Relaxed structures from a DFT study of Mo(PF3)6 adsorbed on Mo(110) precovered with 6.8 O per nm²

They can include metastable forms and reference structures, such as a clean host or a free molecule. Learned potentials proposed many of the starting structures, and made any amorphous part.

A slab (F18Mo101O12P6), relaxed in rev-vdW-DF2 with the first 50 atoms held:
137
Lattice="13.6343 0 0 -4.5448 12.8545 0 0 0 27.5" pbc="T T F"
Mo 0 0 6
Mo 2.727 0 6
Mo 5.454 0 6
Mo 8.181 0 6
Mo 10.907 0 6
Mo -0.909 2.571 6
Mo 1.818 2.571 6
Mo 4.545 2.571 6
Mo 7.272 2.571 6
Mo 9.998 2.571 6
Mo -1.818 5.142 6
Mo 0.909 5.142 6
Mo 3.636 5.142 6
Mo 6.363 5.142 6
Mo 9.089 5.142 6
Mo -2.727 7.713 6
Mo 0 7.713 6
Mo 2.727 7.713 6
Mo 5.454 7.713 6
Mo 8.181 7.713 6
Mo -3.636 10.284 6
Mo -0.909 10.284 6
Mo 1.818 10.284 6
Mo 4.545 10.284 6
Mo 7.272 10.284 6
Mo 0.909 1.286 8.226
Mo 3.636 1.286 8.226
Mo 6.363 1.286 8.226
Mo 9.089 1.286 8.226
Mo 11.816 1.286 8.226
Mo 0 3.856 8.226
Mo 2.727 3.856 8.226
Mo 5.454 3.856 8.226
Mo 8.181 3.856 8.226
Mo 10.907 3.856 8.226
Mo -0.909 6.427 8.226
Mo 1.818 6.427 8.226
Mo 4.545 6.427 8.226
Mo 7.272 6.427 8.226
Mo 9.999 6.427 8.226
Mo -1.818 8.998 8.226
Mo 0.909 8.998 8.226
Mo 3.636 8.998 8.226
Mo 6.363 8.998 8.226
Mo 9.089 8.998 8.226
Mo -2.727 11.569 8.226
Mo 0 11.569 8.226
Mo 2.727 11.569 8.226
Mo 5.454 11.569 8.226
Mo 8.181 11.569 8.226
Mo 1.803 2.577 10.414
Mo 4.531 2.58 10.449
Mo 10.018 2.562 10.421
Mo 0.017 7.707 10.446
Mo 2.765 7.715 10.436
Mo 1.785 10.3 10.441
Mo 4.533 10.289 10.443
Mo 7.285 10.267 10.436
Mo 6.354 12.83 10.441
Mo 2.721 0.009 10.46
Mo 5.447 0.008 10.465
Mo 8.17 0.006 10.472
Mo 7.284 2.575 10.453
Mo 12.723 2.558 10.476
Mo -1.809 5.147 10.505
Mo 0.925 5.146 10.473
Mo 3.636 5.137 10.486
Mo 6.344 5.144 10.505
Mo 9.065 5.151 10.468
Mo 5.461 7.702 10.5
Mo 8.152 7.737 10.451
Mo 10.881 7.724 10.455
Mo -3.632 10.286 10.481
Mo -0.925 10.283 10.467
Mo 9.081 12.852 10.483
Mo 3.554 1.319 12.54
Mo 6.237 1.298 12.626
Mo 9.106 1.28 12.637
Mo 8.249 3.76 12.595
Mo 9.969 6.453 12.58
Mo 0.949 8.968 12.572
Mo 3.557 9.057 12.581
Mo 5.519 11.574 12.59
Mo 8.093 11.63 12.622
Mo 0.98 1.294 12.688
Mo 11.791 1.379 12.656
Mo 0.127 3.787 12.661
Mo 2.794 3.837 12.67
Mo 5.529 3.829 12.685
Mo 10.871 3.877 12.689
Mo -0.96 6.433 12.68
Mo 1.736 6.46 12.665
Mo -1.778 8.993 12.658
Mo 6.293 9.052 12.662
Mo -2.771 11.585 12.67
Mo -0.04 11.576 12.719
Mo 2.772 11.554 12.682
Mo 7.379 6.398 12.795
Mo 4.418 6.472 12.783
Mo 9.075 8.998 12.764
O 12.249 2.923 13.849
O 6.977 4.735 13.843
O 0.438 5.472 13.842
O 11.223 5.539 13.831
O 4.843 8.127 13.832
O -3.131 9.942 13.839
O -0.319 9.878 13.834
O 1.402 12.533 13.829
O 4.188 12.529 13.813
O -4.18 12.598 13.831
O 4.129 4.775 13.858
O 7.627 8.091 13.858
F 0.854 2.263 15.592
F 3.85 1.21 15.711
F -1.796 11.444 16.057
F 12.689 0.985 16.509
F 9.517 11.207 16.581
F 3.488 3.29 16.798
P 0.297 1.812 17.017
P 3.576 1.759 17.174
P -2.779 11.665 17.268
F -0.462 3.143 17.367
F 5.07 1.749 17.681
F -2.472 10.322 18.041
Mo 1.848 0.836 18.504
F 0.102 11.86 19.172
F 8.408 11.574 19.495
F 0.947 3.936 19.74
P 0.055 0.073 19.839
P 1.97 2.748 19.893
F 3.295 3.607 19.914
P -1.07 12.648 19.876
F 12.406 0.989 19.955
F 4.359 0.662 20.853
F -1.497 11.53 20.901
F -4.273 12.669 21.378
F 1.828 2.543 21.452

A slab (F18Mo101O12P6), relaxed in rev-vdW-DF2 with the first 50 atoms held:
137
Lattice="13.6343 0 0 -4.5448 12.8545 0 0 0 27.5" pbc="T T F"
Mo 0 0 6
Mo 2.727 0 6
Mo 5.454 0 6
Mo 8.181 0 6
Mo 10.907 0 6
Mo -0.909 2.571 6
Mo 1.818 2.571 6
Mo 4.545 2.571 6
Mo 7.272 2.571 6
Mo 9.998 2.571 6
Mo -1.818 5.142 6
Mo 0.909 5.142 6
Mo 3.636 5.142 6
Mo 6.363 5.142 6
Mo 9.089 5.142 6
Mo -2.727 7.713 6
Mo 0 7.713 6
Mo 2.727 7.713 6
Mo 5.454 7.713 6
Mo 8.181 7.713 6
Mo -3.636 10.284 6
Mo -0.909 10.284 6
Mo 1.818 10.284 6
Mo 4.545 10.284 6
Mo 7.272 10.284 6
Mo 0.909 1.286 8.226
Mo 3.636 1.286 8.226
Mo 6.363 1.286 8.226
Mo 9.089 1.286 8.226
Mo 11.816 1.286 8.226
Mo 0 3.856 8.226
Mo 2.727 3.856 8.226
Mo 5.454 3.856 8.226
Mo 8.181 3.856 8.226
Mo 10.907 3.856 8.226
Mo -0.909 6.427 8.226
Mo 1.818 6.427 8.226
Mo 4.545 6.427 8.226
Mo 7.272 6.427 8.226
Mo 9.999 6.427 8.226
Mo -1.818 8.998 8.226
Mo 0.909 8.998 8.226
Mo 3.636 8.998 8.226
Mo 6.363 8.998 8.226
Mo 9.089 8.998 8.226
Mo -2.727 11.569 8.226
Mo 0 11.569 8.226
Mo 2.727 11.569 8.226
Mo 5.454 11.569 8.226
Mo 8.181 11.569 8.226
Mo 2.766 0.001 10.435
Mo 8.152 0.023 10.45
Mo 1.786 2.587 10.441
Mo 4.533 2.575 10.442
Mo 7.284 2.553 10.434
Mo 6.355 5.117 10.442
Mo -0.014 7.723 10.448
Mo 5.475 7.704 10.422
Mo 10.892 7.72 10.415
Mo -4.528 12.848 10.445
Mo 10.881 0.011 10.454
Mo 10.002 2.572 10.48
Mo 12.708 2.571 10.467
Mo 0.903 5.15 10.466
Mo 3.626 5.147 10.472
Mo 9.08 5.137 10.48
Mo 11.809 5.15 10.458
Mo 2.739 7.716 10.454
Mo 8.179 7.701 10.481
Mo -3.619 10.287 10.476
Mo -0.908 10.279 10.487
Mo 1.8 10.286 10.504
Mo 4.521 10.292 10.469
Mo 7.281 10.289 10.506
Mo 0.917 12.843 10.5
Mo -0.992 6.46 12.533
Mo 0.949 1.255 12.566
Mo 3.557 1.342 12.581
Mo 5.52 3.861 12.588
Mo 8.093 3.912 12.621
Mo 1.685 6.438 12.631
Mo 4.562 6.421 12.638
Mo 3.705 8.9 12.595
Mo 5.425 11.593 12.582
Mo 6.293 1.338 12.66
Mo 11.851 1.283 12.653
Mo 2.774 3.84 12.682
Mo -0.04 3.87 12.719
Mo 10.861 3.875 12.674
Mo 10.07 6.434 12.688
Mo 7.25 6.52 12.661
Mo 9.221 8.922 12.675
Mo -1.75 8.972 12.681
Mo 0.985 8.972 12.685
Mo 6.33 9.016 12.692
Mo -2.807 11.599 12.664
Mo 8.131 11.574 12.679
Mo 9.076 1.292 12.751
Mo 2.836 11.54 12.793
Mo -0.13 11.611 12.783
O 4.844 0.412 13.83
O -0.319 2.167 13.822
O 10.511 2.232 13.849
O 1.408 4.814 13.83
O 4.189 4.816 13.812
O 9.436 4.896 13.827
O 2.434 9.879 13.841
O 9.53 10.616 13.842
O 6.68 10.68 13.828
O 7.627 0.377 13.851
O 7.71 8.061 13.855
O -0.413 9.918 13.861
F 12.603 0.07 15.802
F 12.159 3.923 15.933
F 5.216 12.847 15.927
F 8.612 2.068 16.227
F 0.509 1.663 16.697
F 10.043 4.529 16.841
P 9.468 1.046 17.069
P 12.927 0.782 17.175
P 11.379 3.832 17.305
F 8.261 0.28 17.742
F 9.218 12.459 17.815
F -1.596 5.087 17.995
Mo 11.218 1.778 18.489
F 6.403 11.247 18.742
F 8.126 2.971 19.408
P 6.428 12.567 19.61
P 9.627 2.828 19.879
F 0.595 1.565 20.113
P -0.751 2.388 20.056
F -0.118 3.829 20.063
F 9.865 4.339 20.281
F 5.135 12.282 20.465
F 7.498 12.102 20.673
F 9.347 2.269 21.326
F 12.522 2.305 21.591

A slab (F18Mo101O12P6), relaxed in rev-vdW-DF2 with the first 50 atoms held:
137
Lattice="13.6343 0 0 -4.5448 12.8545 0 0 0 27.5" pbc="T T F"
Mo 0 0 6
Mo 2.727 0 6
Mo 5.454 0 6
Mo 8.181 0 6
Mo 10.907 0 6
Mo -0.909 2.571 6
Mo 1.818 2.571 6
Mo 4.545 2.571 6
Mo 7.272 2.571 6
Mo 9.998 2.571 6
Mo -1.818 5.142 6
Mo 0.909 5.142 6
Mo 3.636 5.142 6
Mo 6.363 5.142 6
Mo 9.089 5.142 6
Mo -2.727 7.713 6
Mo 0 7.713 6
Mo 2.727 7.713 6
Mo 5.454 7.713 6
Mo 8.181 7.713 6
Mo -3.636 10.284 6
Mo -0.909 10.284 6
Mo 1.818 10.284 6
Mo 4.545 10.284 6
Mo 7.272 10.284 6
Mo 0.909 1.286 8.226
Mo 3.636 1.286 8.226
Mo 6.363 1.286 8.226
Mo 9.089 1.286 8.226
Mo 11.816 1.286 8.226
Mo 0 3.856 8.226
Mo 2.727 3.856 8.226
Mo 5.454 3.856 8.226
Mo 8.181 3.856 8.226
Mo 10.907 3.856 8.226
Mo -0.909 6.427 8.226
Mo 1.818 6.427 8.226
Mo 4.545 6.427 8.226
Mo 7.272 6.427 8.226
Mo 9.999 6.427 8.226
Mo -1.818 8.998 8.226
Mo 0.909 8.998 8.226
Mo 3.636 8.998 8.226
Mo 6.363 8.998 8.226
Mo 9.089 8.998 8.226
Mo -2.727 11.569 8.226
Mo 0 11.569 8.226
Mo 2.727 11.569 8.226
Mo 5.454 11.569 8.226
Mo 8.181 11.569 8.226
Mo 1.803 2.578 10.415
Mo 4.531 2.581 10.446
Mo 10.021 2.562 10.419
Mo 0.016 7.707 10.446
Mo 2.764 7.714 10.435
Mo 1.785 10.3 10.441
Mo 4.534 10.288 10.442
Mo 7.284 10.264 10.435
Mo 6.355 12.83 10.441
Mo 2.72 0.007 10.458
Mo 5.448 0.009 10.467
Mo 8.171 0.006 10.471
Mo 7.284 2.573 10.451
Mo 12.725 2.559 10.481
Mo -1.809 5.147 10.506
Mo 0.926 5.146 10.477
Mo 3.637 5.137 10.487
Mo 6.346 5.144 10.503
Mo 9.067 5.149 10.468
Mo 5.461 7.702 10.5
Mo 8.152 7.735 10.452
Mo 10.881 7.724 10.457
Mo -3.633 10.284 10.482
Mo -0.927 10.284 10.469
Mo 9.08 12.85 10.48
Mo 3.552 1.316 12.532
Mo 6.231 1.298 12.631
Mo 9.11 1.279 12.629
Mo 8.251 3.762 12.588
Mo 9.97 6.453 12.583
Mo 0.947 8.968 12.571
Mo 3.556 9.058 12.579
Mo 5.519 11.573 12.589
Mo 8.091 11.625 12.619
Mo 0.981 1.294 12.688
Mo 11.796 1.379 12.661
Mo 0.132 3.78 12.676
Mo 2.797 3.83 12.681
Mo 5.529 3.834 12.676
Mo 10.877 3.876 12.689
Mo -0.958 6.432 12.68
Mo 1.737 6.457 12.665
Mo -1.781 8.995 12.661
Mo 6.293 9.049 12.662
Mo -2.774 11.589 12.676
Mo -0.043 11.578 12.723
Mo 2.774 11.553 12.68
Mo 7.379 6.396 12.785
Mo 4.414 6.472 12.784
Mo 9.077 9.001 12.765
O 6.977 4.722 13.845
O 0.439 5.474 13.843
O 11.223 5.537 13.831
O 4.839 8.129 13.829
O -0.322 9.88 13.834
O -3.129 9.95 13.844
O 1.405 12.521 13.826
O 4.189 12.536 13.812
O -4.203 12.611 13.825
O 12.253 2.92 13.855
O 4.139 4.776 13.862
O 7.632 8.088 13.856
F 6.604 2.064 15.656
F 8.721 3.127 15.945
F 6.095 6.587 16.041
F 8.408 6.016 16.229
F 3.995 2.94 16.37
P 7.489 2.664 16.825
F 3.659 5.247 16.87
P 7.102 6.026 17.116
F 8.11 1.3 17.323
P 4.35 3.981 17.502
F 7.38 7.388 17.867
Mo 6.538 4.126 18.418
F 3.189 3.592 18.505
F 5.308 0.996 18.969
F 9.782 3.248 19.13
F 9.485 5.593 19.392
P 8.634 4.268 19.495
F 4.682 6.768 19.525
P 6.029 2.2 19.697
P 5.648 5.622 20.023
F 7.208 1.378 20.35
F 6.634 6.525 20.861
F 5.094 2.276 20.961
F 8.691 4.101 21.064
F 4.763 5.103 21.218

A slab (F18Mo101O12P6), relaxed in rev-vdW-DF2 with the first 50 atoms held:
137
Lattice="13.6343 0 0 -4.5448 12.8545 0 0 0 27.5" pbc="T T F"
Mo 0 0 6
Mo 2.727 0 6
Mo 5.454 0 6
Mo 8.181 0 6
Mo 10.907 0 6
Mo -0.909 2.571 6
Mo 1.818 2.571 6
Mo 4.545 2.571 6
Mo 7.272 2.571 6
Mo 9.998 2.571 6
Mo -1.818 5.142 6
Mo 0.909 5.142 6
Mo 3.636 5.142 6
Mo 6.363 5.142 6
Mo 9.089 5.142 6
Mo -2.727 7.713 6
Mo 0 7.713 6
Mo 2.727 7.713 6
Mo 5.454 7.713 6
Mo 8.181 7.713 6
Mo -3.636 10.284 6
Mo -0.909 10.284 6
Mo 1.818 10.284 6
Mo 4.545 10.284 6
Mo 7.272 10.284 6
Mo 0.909 1.286 8.226
Mo 3.636 1.286 8.226
Mo 6.363 1.286 8.226
Mo 9.089 1.286 8.226
Mo 11.816 1.286 8.226
Mo 0 3.856 8.226
Mo 2.727 3.856 8.226
Mo 5.454 3.856 8.226
Mo 8.181 3.856 8.226
Mo 10.907 3.856 8.226
Mo -0.909 6.427 8.226
Mo 1.818 6.427 8.226
Mo 4.545 6.427 8.226
Mo 7.272 6.427 8.226
Mo 9.999 6.427 8.226
Mo -1.818 8.998 8.226
Mo 0.909 8.998 8.226
Mo 3.636 8.998 8.226
Mo 6.363 8.998 8.226
Mo 9.089 8.998 8.226
Mo -2.727 11.569 8.226
Mo 0 11.569 8.226
Mo 2.727 11.569 8.226
Mo 5.454 11.569 8.226
Mo 8.181 11.569 8.226
Mo 2.715 0.005 10.441
Mo 13.602 0.016 10.441
Mo 4.536 2.547 10.441
Mo 3.657 5.133 10.422
Mo 9.075 5.149 10.414
Mo 11.803 5.152 10.448
Mo -3.598 10.285 10.435
Mo 1.79 10.306 10.448
Mo 7.288 10.278 10.445
Mo 0.92 12.836 10.432
Mo 8.184 0.001 10.48
Mo 10.889 0.001 10.47
Mo 1.808 2.577 10.472
Mo 7.262 2.566 10.479
Mo 9.992 2.579 10.458
Mo 12.718 2.579 10.467
Mo 0.922 5.145 10.455
Mo 6.361 5.13 10.481
Mo -2.725 7.708 10.487
Mo -0.018 7.715 10.504
Mo 2.703 7.721 10.47
Mo 5.462 7.718 10.506
Mo 8.197 7.716 10.476
Mo -0.902 10.272 10.5
Mo 4.518 10.295 10.456
Mo 10.824 3.888 12.535
Mo 3.7 1.29 12.586
Mo 6.271 1.338 12.619
Mo -0.132 3.867 12.631
Mo 2.745 3.851 12.638
Mo 1.888 6.33 12.596
Mo 3.608 9.022 12.584
Mo 8.22 11.539 12.568
Mo -2.806 11.626 12.58
Mo 0.955 1.269 12.681
Mo 9.04 1.304 12.677
Mo 11.773 1.298 12.722
Mo 5.433 3.949 12.661
Mo 8.254 3.866 12.685
Mo -0.833 6.401 12.685
Mo 4.513 6.445 12.692
Mo 7.403 6.352 12.675
Mo 10.068 6.401 12.68
Mo 6.314 9.003 12.677
Mo 9.01 9.028 12.664
Mo -0.07 11.621 12.656
Mo 2.714 11.578 12.746
Mo 5.489 11.568 12.66
Mo -1.949 9.04 12.783
Mo 1.018 8.97 12.791
O -0.41 2.243 13.83
O 2.371 2.245 13.811
O 7.604 2.336 13.818
O 0.616 7.309 13.841
O 7.711 8.046 13.842
O 4.867 8.107 13.83
O -1.518 10.697 13.83
O 1.267 10.665 13.847
O 6.955 12.45 13.826
O 5.892 5.49 13.855
O -2.23 7.347 13.862
O 4.142 12.518 13.854
F 3.359 9.97 15.749
F 6.282 0.186 15.871
F 5.636 10.638 15.994
F 10.498 0.67 16.364
F 8.524 1.979 16.616
P 4.368 10.383 16.901
F 0.796 11.13 16.932
P 1.699 12.369 17.304
P 9.363 0.918 17.425
F 4.741 8.927 17.372
F 5.111 0.422 17.925
F 10.154 1.936 18.341
Mo 3.699 11.982 18.515
F 2.314 8.882 19.079
F 7.015 12.227 19.393
F 6.943 2.08 19.65
F 6.225 10.008 19.707
P 2.537 10.31 19.711
P 5.664 11.483 19.733
P 7.601 0.73 20.135
F 1.042 10.586 20.135
F 8.697 1.357 21.078
F 3.073 9.84 21.121
F 6.544 0.364 21.248
F 5.691 11.688 21.296

A slab (F18Mo101O12P6), relaxed in rev-vdW-DF2 with the first 50 atoms held:
137
Lattice="13.6343 0 0 -4.5448 12.8545 0 0 0 27.5" pbc="T T F"
Mo 0 0 6
Mo 2.727 0 6
Mo 5.454 0 6
Mo 8.181 0 6
Mo 10.907 0 6
Mo -0.909 2.571 6
Mo 1.818 2.571 6
Mo 4.545 2.571 6
Mo 7.272 2.571 6
Mo 9.998 2.571 6
Mo -1.818 5.142 6
Mo 0.909 5.142 6
Mo 3.636 5.142 6
Mo 6.363 5.142 6
Mo 9.089 5.142 6
Mo -2.727 7.713 6
Mo 0 7.713 6
Mo 2.727 7.713 6
Mo 5.454 7.713 6
Mo 8.181 7.713 6
Mo -3.636 10.284 6
Mo -0.909 10.284 6
Mo 1.818 10.284 6
Mo 4.545 10.284 6
Mo 7.272 10.284 6
Mo 0.909 1.286 8.226
Mo 3.636 1.286 8.226
Mo 6.363 1.286 8.226
Mo 9.089 1.286 8.226
Mo 11.816 1.286 8.226
Mo 0 3.856 8.226
Mo 2.727 3.856 8.226
Mo 5.454 3.856 8.226
Mo 8.181 3.856 8.226
Mo 10.907 3.856 8.226
Mo -0.909 6.427 8.226
Mo 1.818 6.427 8.226
Mo 4.545 6.427 8.226
Mo 7.272 6.427 8.226
Mo 9.999 6.427 8.226
Mo -1.818 8.998 8.226
Mo 0.909 8.998 8.226
Mo 3.636 8.998 8.226
Mo 6.363 8.998 8.226
Mo 9.089 8.998 8.226
Mo -2.727 11.569 8.226
Mo 0 11.569 8.226
Mo 2.727 11.569 8.226
Mo 5.454 11.569 8.226
Mo 8.181 11.569 8.226
Mo 2.714 0.01 10.447
Mo 13.619 0.006 10.415
Mo -1.801 5.136 10.447
Mo 0.945 5.142 10.435
Mo -0.034 7.729 10.44
Mo 2.716 7.717 10.441
Mo 5.467 7.693 10.434
Mo 4.538 10.259 10.441
Mo 3.657 12.845 10.421
Mo 5.467 0.002 10.453
Mo -0.892 2.575 10.479
Mo 1.82 2.566 10.485
Mo 4.528 2.574 10.505
Mo 7.248 2.579 10.468
Mo 10.008 2.576 10.505
Mo 3.643 5.132 10.5
Mo 6.334 5.165 10.452
Mo 9.062 5.154 10.455
Mo 8.184 7.713 10.482
Mo 10.889 7.713 10.47
Mo -0.916 10.291 10.466
Mo 1.808 10.288 10.471
Mo 7.263 10.279 10.48
Mo 9.992 10.29 10.459
Mo 6.362 12.843 10.481
Mo -2.808 11.599 12.534
Mo 6.434 1.187 12.594
Mo 8.15 3.883 12.58
Mo -0.873 6.394 12.568
Mo 1.739 6.481 12.572
Mo 3.702 9.002 12.585
Mo 6.275 9.053 12.618
Mo -0.13 11.581 12.63
Mo 2.748 11.565 12.637
Mo 11.947 1.208 12.678
Mo 0.979 1.258 12.674
Mo 3.714 1.259 12.684
Mo 9.056 1.304 12.69
Mo -0.084 3.884 12.67
Mo 10.855 3.861 12.678
Mo 10.035 6.424 12.662
Mo 4.473 6.478 12.661
Mo -1.859 9.007 12.724
Mo 0.953 8.986 12.674
Mo 9.043 9.018 12.677
Mo 8.253 11.577 12.687
Mo 5.432 11.662 12.661
Mo 5.564 3.827 12.797
Mo 2.605 3.9 12.773
Mo 7.257 6.431 12.767
O 5.164 2.163 13.842
O 12.244 2.903 13.844
O 9.403 2.968 13.829
O 3.016 5.562 13.842
O -2.14 7.309 13.834
O 8.687 7.38 13.845
O -0.411 9.959 13.829
O 2.372 9.958 13.808
O 7.613 10.041 13.825
O 10.435 0.35 13.856
O 2.315 2.205 13.852
O 5.809 5.52 13.859
F 1.265 7.683 15.591
F 0.871 3.757 15.868
F 3.608 7.86 16.013
F 3.727 3.714 16.157
F -0.601 5.587 16.221
F 5.129 5.529 16.808
P 2.27 7.615 16.817
P 0.455 4.74 17.035
F 2.065 9.093 17.327
P 3.921 4.694 17.374
F -0.567 3.778 17.76
F 4.755 3.715 18.294
Mo 2.08 5.837 18.361
F -0.648 7.876 18.416
F 1.926 2.57 19.337
P 0.299 7.029 19.354
F 3.916 8.454 19.631
P 3.604 6.919 19.812
P 1.929 4.044 19.904
F 5.094 6.408 19.912
F -0.825 6.272 20.159
F 0.603 8.157 20.418
F 0.696 3.905 20.873
F 3.07 3.856 20.979
F 3.285 6.946 21.357
